Relaxed structures: Fm-3m LuN(100) on Fm-3m YN(100)

1 cell of LuN(100) on 1 of YN(100), with [01-1] along [011]; the film is strained by +3.6% and +3.6% in the plane and −1.1% along its normal. The learned potential PET-MAD placed the film on the substrate, for up to three pairs of terminations. DFT then relaxed up to 6 Å on each side of the interface, with the rest of the substrate held and the rest of the film rigid, and the same atoms of each slab alone.

The interface (10 Lu, 20 N and 10 Y atoms), relaxed in r2SCAN+rVV10:
40
Lattice="3.4554 0 0 0 3.4554 0 0 0 60.48" pbc="T T F"
Y 1.728 1.726 7.628
N 3.451 3.452 7.665
Y 0.003 0 10.01
N 1.723 1.727 9.992
N 0 0 12.463
Y 1.728 1.728 12.463
Y 0 0 14.906
N 1.728 1.728 14.906
N 0 0 17.349
Y 1.728 1.728 17.349
Y 0 0 19.793
N 1.728 1.728 19.793
N 0 0 22.236
Y 1.728 1.728 22.236
Y 0 0 24.679
N 1.728 1.728 24.679
N 3.454 0.001 27.119
Y 1.729 1.727 27.12
N 1.726 1.729 29.583
Y 0.001 3.454 29.565
Lu 1.728 1.724 31.943
N 3.454 0.004 31.957
N 1.726 1.732 34.261
Lu 3.455 3.452 34.262
N 3.454 0 36.579
Lu 1.727 1.728 36.579
Lu 3.454 0 38.912
N 1.727 1.728 38.912
N 3.454 0 41.245
Lu 1.727 1.728 41.245
Lu 3.454 0 43.578
N 1.727 1.728 43.578
N 3.454 0 45.911
Lu 1.727 1.728 45.911
Lu 3.454 0 48.244
N 1.727 1.728 48.244
N 3.453 0.004 50.584
Lu 1.728 1.725 50.563
Lu 0 0.001 52.828
N 1.724 1.728 52.837

The strained slab of Fm-3m LuN(100) alone (10 Lu and 10 N atoms), relaxed in r2SCAN+rVV10:
20
Lattice="3.4554 0 0 0 3.4554 0 0 0 34.56" pbc="T T F"
N 3.453 0 6.889
Lu 1.728 1.727 6.873
N 1.727 1.729 9.116
Lu 3.455 3.453 9.125
Lu 1.727 1.727 11.447
N 3.455 3.455 11.447
N 1.727 1.727 13.78
Lu 3.455 3.455 13.78
Lu 1.727 1.727 16.113
N 3.455 3.455 16.113
N 1.727 1.727 18.446
Lu 3.455 3.455 18.446
Lu 1.727 1.727 20.779
N 3.455 3.455 20.779
N 1.727 1.727 23.112
Lu 3.455 3.455 23.112
Lu 1.728 1.724 25.431
N 3.454 0.004 25.452
Lu 0.001 0 27.696
N 1.725 1.727 27.705
